Relaxed structures: FeSn2 with Al on 8 of 16 Sn sites

The cell and atoms relaxed within their starting symmetry. The learned potential PET-MAD chose the sites of any additives.

The crystal (Al8Fe8Sn8), relaxed in r2SCAN:
{"group": "Imm2", "cell": {"a": 8.95, "b": 8.997, "c": 10.248}, "sites": [["Al", "4c", 0.1531, 0, 0.4797], ["Al", "4c", 0.1983, 0.5, 0.7554], ["Al", "4d", 0, 0.1632, 0.2589], ["Al", "4d", 0, 0.2443, 0.7499], ["Fe", "8e", 0.2462, 0.2546, 0.6277], ["Fe", "8e", 0.2481, 0.2565, 0.8729], ["Sn", "4c", 0.1565, 0, 0.0113], ["Sn", "4c", 0.2332, 0.5, 0.2406], ["Sn", "4d", 0, 0.3365, 0.4894], ["Sn", "4d", 0, 0.3421, 0.0134]]}
